Relaxed surfaces of GeSi3 (Pna21)

Miller indices refer to the conventional cell with roughly a = 6.7 Å, b = 7.7 Å, c = 6.4 Å. A slab's termination, or an adsorbate's site, needn't be the most stable one. Unless it was free, the lattice is the bulk crystal's, which may come from another functional.

A (100) slab (8 Ge and 24 Si atoms), relaxed in r2SCAN:
32
Lattice="6.3973 0 0 0 7.7346 0 0 0 25.1074" pbc="T T F"
Si 5.63 2.877 6.802
Si 3.198 6.753 6.875
Ge 3.427 2.878 7.444
Si 5.352 6.791 7.481
Si 2.356 0.862 8.034
Si 0.002 1.041 8.045
Ge 0.016 4.766 8.058
Si 2.413 4.916 8.085
Ge 3.201 0.978 10.312
Si 5.612 0.991 10.29
Si 3.2 4.838 10.327
Si 5.565 4.812 10.336
Si 0.001 2.902 11.431
Si 2.368 2.933 11.42
Ge 0.001 6.771 11.436
Si 2.41 6.749 11.457
Ge 3.2 2.904 13.671
Si 5.609 2.881 13.65
Si 3.199 6.769 13.676
Si 5.566 6.8 13.687
Si 2.366 0.945 14.772
Si 0.001 0.971 14.78
Ge 0.003 4.846 14.796
Si 2.413 4.859 14.817
Ge 3.215 0.899 17.05
Si 5.611 1.048 17.022
Si 5.554 4.729 17.074
Si 3.201 4.909 17.063
Si 2.153 2.924 17.627
Ge 0.228 6.745 17.663
Si 0 2.886 18.233
Si 2.431 6.745 18.306

A (110) slab (12 Ge and 36 Si atoms), relaxed in r2SCAN:
48
Lattice="6.3973 0 0 0 10.2322 0 0 0 28.6805" pbc="T T F"
Ge 3.13 9.415 7.196
Ge 0.032 3.831 7.644
Si 5.413 9.506 7.709
Si 2.25 3.628 8.176
Si 3.266 1.483 8.261
Si 5.604 1.606 8.282
Si 2.406 7.773 8.948
Si 0.04 7.747 8.973
Si 3.228 5.499 9.308
Si 5.605 5.488 9.284
Si 0.018 1.03 10.397
Si 2.392 1.032 10.388
Ge 3.21 9.046 10.828
Si 5.623 9.073 10.772
Ge 0.01 4.804 11.5
Si 2.434 4.832 11.5
Ge 3.212 2.592 12.004
Si 5.627 2.559 11.991
Ge 0.014 8.377 12.913
Si 2.415 8.374 12.957
Si 3.205 6.203 13.283
Si 5.574 6.191 13.306
Si 0.007 1.831 14.098
Si 2.375 1.805 14.123
Si 3.205 9.865 14.583
Si 5.574 9.891 14.558
Si 0.006 5.493 15.397
Si 2.375 5.505 15.374
Si 5.613 3.322 15.723
Ge 3.212 3.318 15.767
Ge 0.014 9.104 16.677
Si 2.428 9.137 16.689
Ge 3.209 6.892 17.181
Si 5.632 6.864 17.18
Ge 0.011 2.65 17.853
Si 2.425 2.623 17.909
Si 3.217 0.434 18.284
Si 5.591 0.431 18.293
Si 0.03 6.197 19.373
Si 2.407 6.208 19.397
Si 3.239 3.949 19.707
Si 5.604 3.923 19.733
Si 2.405 10.09 20.399
Si 0.068 10.213 20.419
Si 5.448 8.068 20.505
Si 2.214 2.19 20.972
Ge 3.23 7.865 21.037
Ge 6.329 2.281 21.484

A (010) slab (8 Ge and 24 Si atoms), relaxed in r2SCAN:
32
Lattice="6.3973 0 0 0 6.6989 0 0 0 27.4843" pbc="T T F"
Ge 3.22 2.93 6.766
Si 0.045 0.503 6.884
Si 2.207 0.913 7.43
Si 5.407 2.467 7.448
Si 5.642 6.156 8.846
Si 2.402 3.845 8.875
Si 0.049 3.944 8.896
Ge 3.245 6.095 8.908
Ge 0.019 0.56 10.836
Si 3.215 2.801 10.827
Si 5.585 2.814 10.809
Si 2.431 0.578 10.869
Si 2.43 3.924 12.744
Ge 0.019 3.919 12.779
Si 3.214 6.141 12.775
Si 5.582 6.167 12.8
Si 2.383 0.532 14.684
Si 0.015 0.558 14.709
Ge 3.217 2.78 14.705
Si 5.629 2.775 14.74
Ge 3.218 6.138 16.648
Si 5.63 6.121 16.615
Si 0.017 3.898 16.657
Si 2.386 3.885 16.675
Si 2.443 0.543 18.639
Ge 0.047 0.603 18.577
Si 3.247 2.755 18.589
Si 5.6 2.854 18.609
Si 2.209 4.231 20.036
Si 5.405 5.786 20.054
Si 3.244 6.196 20.6
Ge 0.021 3.769 20.719

A (120) slab (16 Ge and 48 Si atoms), relaxed in r2SCAN:
64
Lattice="6.3973 0 0 0 15.4701 0 0 0 25.1269" pbc="T T F"
Si 2.448 1.987 6.848
Si 2.45 5.792 6.884
Si 6.383 9.688 6.89
Si 6.37 13.522 6.856
Si 2.128 13.545 7.444
Ge 0.249 1.928 7.46
Ge 0.24 5.833 7.463
Si 2.14 9.624 7.466
Si 5.682 11.61 8.018
Ge 3.222 0.069 8.05
Si 3.137 3.878 8.055
Si 5.496 3.877 8.125
Si 3.209 7.665 8.064
Si 5.561 7.844 8.054
Ge 3.279 11.592 8.076
Si 5.617 15.365 8.075
Si 2.364 3.865 10.276
Si 6.394 3.858 10.345
Ge 0.006 7.735 10.334
Si 2.416 7.766 10.31
Ge 0.005 11.612 10.314
Si 2.367 15.443 10.33
Si 0.001 15.464 10.324
Si 2.414 11.608 10.376
Ge 3.189 1.937 11.439
Si 5.601 1.92 11.417
Ge 3.194 5.788 11.439
Si 3.208 9.67 11.448
Si 3.204 13.551 11.444
Si 5.572 13.559 11.434
Si 5.606 5.774 11.463
Si 5.577 9.683 11.475
Si 2.402 1.949 13.71
Ge 6.388 1.932 13.688
Si 0.005 5.788 13.682
Si 2.374 5.78 13.693
Si 0.01 9.669 13.679
Si 2.379 9.656 13.652
Si 2.407 13.565 13.664
Ge 6.393 13.551 13.688
Si 3.196 0.011 14.782
Si 3.199 3.875 14.803
Si 5.565 3.896 14.797
Ge 3.204 7.727 14.813
Si 5.613 7.731 14.751
Ge 3.205 11.604 14.793
Si 5.615 11.573 14.816
Si 5.562 0.004 14.851
Si 2.298 15.462 17.002
Ge 0.023 3.8 17.077
Si 2.418 3.974 17.052
Ge 0.081 7.747 17.051
Si 2.484 7.729 17.109
Si 2.362 11.495 17.073
Si 0.01 11.674 17.063
Si 6.336 15.461 17.072
Ge 3.447 1.94 17.667
Si 5.327 5.794 17.683
Si 5.339 9.715 17.661
Ge 3.439 13.506 17.664
Si 3.184 9.651 18.237
Si 5.648 13.547 18.243
Si 5.646 1.882 18.279
Si 3.171 5.817 18.271

A (210) slab (16 Ge and 48 Si atoms), relaxed in r2SCAN:
64
Lattice="6.3973 0 0 0 16.8573 0 0 0 25.9265" pbc="T T F"
Ge 3.211 3.155 7.18
Ge 6.278 14.668 7.294
Si 0.061 5.509 7.647
Si 5.407 3.477 7.864
Si 2.158 14.627 7.87
Si 2.243 5.132 8.062
Si 3.233 10.217 8.114
Si 5.396 10.486 8.621
Si 2.421 12.375 8.617
Si 0.087 12.547 8.593
Ge 0.056 1.722 9.049
Si 5.589 16.307 9.015
Si 3.232 16.403 9.037
Si 2.458 1.8 9.057
Si 5.658 6.525 9.612
Ge 3.258 6.605 9.607
Si 2.467 8.887 9.937
Ge 0.055 8.808 9.976
Ge 3.227 13.105 10.739
Si 5.635 13.1 10.718
Si 2.367 15.31 10.943
Si 0.005 15.283 10.957
Si 3.206 2.81 11.081
Si 5.582 2.859 11.08
Si 2.394 5.056 11.316
Si 0.018 5.103 11.35
Si 3.228 9.583 12.084
Si 5.598 9.555 12.145
Ge 0.029 11.771 12.526
Si 2.439 11.756 12.527
Ge 0.014 1.54 12.945
Si 2.419 1.603 12.962
Si 5.618 16.143 12.964
Ge 3.212 16.206 12.982
Ge 3.228 5.975 13.4
Si 5.638 5.989 13.399
Si 0.03 8.163 13.842
Si 2.399 8.191 13.782
Si 3.216 12.643 14.576
Si 5.592 12.69 14.611
Si 0.007 14.936 14.845
Si 2.383 14.887 14.846
Si 5.566 2.436 14.983
Si 3.204 2.462 14.969
Ge 0.029 4.641 15.187
Si 2.436 4.646 15.208
Ge 3.253 8.938 15.95
Si 5.666 8.859 15.99
Ge 0.06 11.141 16.319
Si 2.459 11.221 16.315
Si 0.034 1.343 16.889
Si 2.39 1.439 16.911
Si 5.656 15.946 16.87
Ge 3.255 16.024 16.877
Si 3.286 5.199 17.334
Si 5.62 5.371 17.309
Si 2.197 7.26 17.306
Si 0.034 7.529 17.812
Si 5.441 12.614 17.864
Si 5.357 3.118 18.057
Si 2.208 14.269 18.063
Si 3.259 12.237 18.28
Ge 3.079 3.078 18.632
Ge 0.012 14.591 18.746

A (201) slab (16 Ge and 48 Si atoms), relaxed in r2SCAN with the first 32 atoms held:
64
Lattice="7.7346 0 0 0 14.4421 0 0 0 24.4198" pbc="T T F"
Ge 2.903 3.854 9.929
Si 6.766 3.857 9.917
Ge 0.964 11.075 9.929
Si 4.836 11.078 9.917
Si 0.969 7.203 10.423
Ge 4.832 7.211 10.414
Si 2.899 14.424 10.423
Ge 6.77 14.432 10.414
Si 6.792 5.963 11.004
Si 4.81 13.185 11.004
Si 2.876 5.985 11.062
Si 0.992 13.206 11.062
Si 2.925 2.075 11.535
Si 6.743 2.135 11.519
Si 0.942 9.296 11.535
Si 4.859 9.356 11.519
Ge 0.964 2.301 12.896
Si 4.836 2.303 12.885
Ge 2.903 9.522 12.896
Si 6.766 9.524 12.885
Si 2.899 5.649 13.39
Ge 6.77 5.657 13.381
Si 0.969 12.87 13.39
Ge 4.832 12.878 13.381
Si 0.992 4.431 14.03
Si 4.81 4.41 13.971
Si 6.792 11.631 13.971
Si 2.876 11.652 14.03
Si 0.942 0.521 14.502
Si 4.859 0.581 14.487
Si 2.925 7.742 14.502
Si 6.743 7.802 14.487
Ge 1.628 5.384 6.847
Ge 2.239 12.605 6.847
Ge 4.755 1.477 7.046
Ge 6.847 8.698 7.046
Si 3.908 5.432 7.647
Si 7.694 12.653 7.647
Si 2.891 0.215 8.035
Si 6.716 0.312 7.982
Si 0.972 1.481 8.02
Si 0.976 7.436 8.035
Si 4.886 7.533 7.982
Si 2.895 8.702 8.02
Si 4.864 3.496 8.513
Si 6.738 10.717 8.513
Si 0.959 3.715 8.552
Si 2.909 10.936 8.552
Si 6.747 0.658 15.856
Ge 2.896 0.927 15.891
Si 4.854 7.88 15.856
Ge 0.971 8.148 15.891
Si 6.743 2.884 16.415
Si 1.002 4.056 16.397
Ge 4.769 4.153 16.429
Si 4.859 10.105 16.415
Si 2.866 11.277 16.397
Ge 6.833 11.374 16.429
Si 0.028 6.145 16.766
Si 3.839 13.366 16.766
Si 2.884 2.923 17.351
Si 5.56 6.215 17.412
Si 0.983 10.144 17.351
Si 6.042 13.436 17.412

A (121) slab (16 Ge and 48 Si atoms), relaxed in r2SCAN with the first 32 atoms held:
64
Lattice="9.2628 0 0 -0.4264 12.0599 0 0 0 24.4481" pbc="T T F"
Si 9.078 2.325 9.924
Si 6.655 5.338 9.921
Ge 4.222 8.357 9.917
Ge 1.8 11.375 9.921
Ge 5.251 1.729 10.416
Ge 2.828 4.748 10.42
Si 0.4 7.77 10.413
Si 7.241 10.783 10.41
Si 7.451 0.986 11.01
Si 5.029 4.032 11.047
Si 0.122 10.027 11.012
Si 2.544 7.044 11.05
Si 1.174 3.383 11.525
Si 8.015 6.446 11.486
Si 5.593 9.492 11.524
Si 3.596 0.4 11.564
Si 2.237 1.788 12.888
Ge 9.067 4.807 12.884
Ge 6.645 7.825 12.888
Si 4.233 10.836 12.891
Ge 7.673 1.198 13.387
Si 5.245 4.221 13.38
Si 2.822 7.233 13.378
Ge 0.406 10.24 13.384
Si 0.61 0.482 14.014
Si 7.389 3.494 14.018
Si 4.967 6.477 13.979
Si 2.606 9.496 13.977
Si 3.597 2.896 14.453
Si 1.175 5.942 14.491
Si 8.014 8.91 14.531
Si 5.592 11.893 14.493
Ge -0.218 11.43 6.815
Ge 6.377 3.291 6.98
Ge 0.434 5.269 7.074
Si 4.922 11.347 7.164
Si 4.823 4.942 7.585
Si 1.224 9.648 7.627
Ge 7.343 8.341 7.936
Si 5.073 1.486 7.963
Si 2.89 2.215 7.996
Si 2.576 4.499 8.001
Si 0.287 7.534 8.03
Si 7.03 10.676 8.031
Si 1.099 0.9 8.541
Si 3.34 10.114 8.472
Si 8.095 4.047 8.57
Si 5.579 6.929 8.558
Ge 4.503 1.145 15.881
Ge 2.282 4.328 15.855
Si 8.926 7.167 15.878
Si 6.723 10.375 15.867
Si 0.803 0.645 16.381
Si 0.513 2.927 16.418
Si 7.638 3.775 16.408
Ge 5.236 6.676 16.388
Ge 2.759 9.812 16.442
Si 4.97 9.013 16.45
Si 1.763 7.676 16.75
Si 6.648 1.695 16.765
Si 7.383 5.965 17.301
Si 2.461 12.041 17.349
Si 3.157 5.971 17.417
Si 7.593 12.017 17.354

A (320) slab (24 Ge and 72 Si atoms), relaxed in r2SCAN:
96
Lattice="6.3973 0 0 0 26.7939 0 0 0 23.6307" pbc="T T F"
Ge 0.013 12.964 6.78
Si 2.405 19.626 6.842
Si 5.598 23.931 6.773
Si 2.325 26.351 6.817
Si 3.23 3.846 6.866
Si 0.04 6.241 6.879
Si 3.244 10.539 6.898
Si 5.603 17.136 6.86
Si 5.382 4.284 7.432
Si 2.191 5.803 7.442
Ge 3.397 17.572 7.422
Ge 0.207 19.187 7.427
Ge 3.398 24.335 7.371
Si 0.185 25.906 7.404
Si 5.395 10.965 7.498
Si 2.193 12.481 7.49
Si 3.172 20.626 8.849
Ge 6.383 22.916 8.84
Ge 3.163 0.567 8.855
Si 5.56 0.565 8.889
Ge 0.054 2.78 8.899
Si 2.449 2.876 8.873
Ge 3.239 7.315 8.922
Si 5.636 7.256 8.857
Si 0.034 9.473 8.941
Si 2.387 9.561 8.876
Si 5.6 13.911 8.882
Si 3.246 13.951 8.941
Si 2.312 16.094 8.907
Si 6.357 16.155 8.878
Si 5.526 20.673 8.916
Si 2.379 22.842 8.905
Si 3.215 3.917 10.85
Ge 3.183 17.299 10.833
Si 5.597 17.294 10.801
Si 6.393 19.519 10.81
Si 2.365 19.556 10.785
Si 3.194 24.017 10.806
Si 5.562 24.029 10.805
Si 2.359 26.22 10.811
Si 6.389 26.231 10.812
Si 5.585 3.908 10.878
Si 2.417 6.14 10.891
Ge 0.004 6.169 10.865
Ge 3.203 10.591 10.886
Si 5.615 10.576 10.883
Ge 0.003 12.846 10.881
Si 2.416 12.858 10.887
Si 5.616 0.561 12.74
Ge 3.202 20.648 12.75
Si 5.615 20.636 12.744
Ge 0.004 22.903 12.745
Si 2.417 22.919 12.748
Ge 3.202 0.532 12.766
Si 0.016 2.783 12.781
Si 2.386 2.792 12.753
Si 3.19 7.263 12.819
Si 5.558 7.274 12.82
Si 2.363 9.465 12.825
Si 6.393 9.477 12.825
Si 5.564 13.938 12.845
Si 3.194 13.976 12.821
Si 2.398 16.2 12.83
Ge 6.382 16.195 12.798
Ge 3.253 3.92 14.732
Si 2.361 6.135 14.742
Si 5.578 10.652 14.726
Si 2.327 12.822 14.714
Si 5.51 17.4 14.724
Si 0.048 19.544 14.689
Si 2.402 19.583 14.749
Si 3.233 24.021 14.69
Ge 0.04 26.18 14.709
Si 5.647 3.825 14.757
Ge 6.362 6.134 14.775
Ge 3.184 10.578 14.79
Si 6.371 12.868 14.782
Si 3.158 17.339 14.752
Si 5.585 23.933 14.754
Si 2.437 26.238 14.773
Si 5.392 21.013 16.141
Si 2.196 22.53 16.133
Si 5.39 0.897 16.188
Si 2.183 2.416 16.198
Si 3.384 7.588 16.226
Ge 3.406 14.307 16.203
Ge 0.198 15.922 16.209
Ge 0.199 9.159 16.26
Si 0.045 22.956 16.733
Si 3.239 0.46 16.751
Si 0.032 2.854 16.765
Si 5.523 7.143 16.814
Si 5.604 13.868 16.789
Si 2.405 16.358 16.771
Si 2.399 9.563 16.858
Ge 3.212 20.531 16.851

A (101) slab (24 Ge and 72 Si atoms), relaxed in r2SCAN with the first 36 atoms held:
96
Lattice="7.7346 0 0 0 18.5256 0 0 0 27.7836" pbc="T T F"
Si 2.925 3.808 11.576
Si 6.743 3.87 11.581
Si 2.925 13.071 11.576
Si 6.743 13.133 11.581
Si 0.969 9.022 12.165
Ge 4.832 9.032 12.16
Si 0.969 18.284 12.165
Ge 4.832 18.295 12.16
Si 6.792 7.662 12.319
Si 6.792 16.924 12.319
Si 2.876 7.663 12.381
Si 2.876 16.926 12.381
Ge 0.964 3.586 12.938
Si 4.836 3.592 12.928
Ge 0.964 12.848 12.938
Si 4.836 12.854 12.928
Si 0.942 1.386 13.89
Si 4.859 1.447 13.894
Si 0.942 10.648 13.89
Si 4.859 10.71 13.894
Si 2.899 6.599 14.479
Ge 6.77 6.61 14.473
Si 2.899 15.862 14.479
Ge 6.77 15.873 14.473
Si 4.81 5.239 14.632
Si 4.81 14.502 14.632
Si 0.992 5.241 14.694
Si 0.992 14.503 14.694
Si 6.766 1.169 15.241
Si 6.766 10.432 15.241
Ge 2.903 1.163 15.252
Ge 2.903 10.426 15.252
Si 2.925 8.226 16.203
Si 6.743 8.288 16.207
Si 2.925 17.489 16.203
Si 6.743 17.551 16.207
Si 3.106 0.393 6.708
Ge 4.961 4.371 7.133
Ge 4.84 14.046 7.388
Si 1.018 13.96 7.515
Si 3.167 2.723 7.594
Si 6.847 2.879 7.702
Si 6.938 0.497 7.787
Si 1.198 3.872 8.042
Ge 1.287 17.946 8.117
Ge 0.385 8.264 8.186
Si 4.8 18.054 8.245
Si 6.797 13.06 8.304
Si 2.932 12.99 8.35
Si 5.822 8.073 8.906
Si 4.899 5.957 9.123
Si 0.986 15.699 9.118
Si 4.881 15.793 9.125
Si 0.988 6.017 9.179
Si 2.887 11.235 9.837
Si 2.644 2.27 9.878
Ge 6.815 11.359 9.908
Ge 6.571 2.168 9.99
Si 0.953 9.884 9.988
Si 4.887 9.977 9.965
Si 0.851 0.793 10.108
Si 4.566 0.899 10.109
Ge 2.934 15.351 10.533
Si 6.782 15.374 10.51
Ge 2.955 6.01 10.581
Si 6.811 5.969 10.576
Ge 4.444 13.4 16.662
Si 0.764 13.509 16.743
Si 0.969 4.199 16.84
Ge 4.816 4.309 16.849
Si 2.904 2.824 17.027
Si 6.756 2.844 16.972
Si 6.264 11.876 17.031
Si 2.464 11.966 17.006
Si 4.841 17.095 17.536
Ge 0.989 8.114 17.632
Si 4.858 8.243 17.574
Ge 0.984 17.262 17.668
Si 5.008 10.437 18.507
Si 4.771 14.854 18.508
Si 0.886 5.842 18.619
Si 5.021 6.131 18.619
Si 1.196 10.392 18.628
Si 1.242 14.93 18.555
Si 4.852 0.505 18.807
Si 6.923 13.814 18.756
Si 2.901 1.683 19.145
Ge 6.888 1.643 19.16
Si 3.106 11.58 19.268
Ge 3.022 5.257 19.514
Si 1.07 0.25 19.636
Ge 6.983 11.426 19.602
Si 5.92 3.63 20.042
Si 6.792 5.761 20.147
Ge 3.022 14.04 20.134
Si 3.691 3.346 20.639
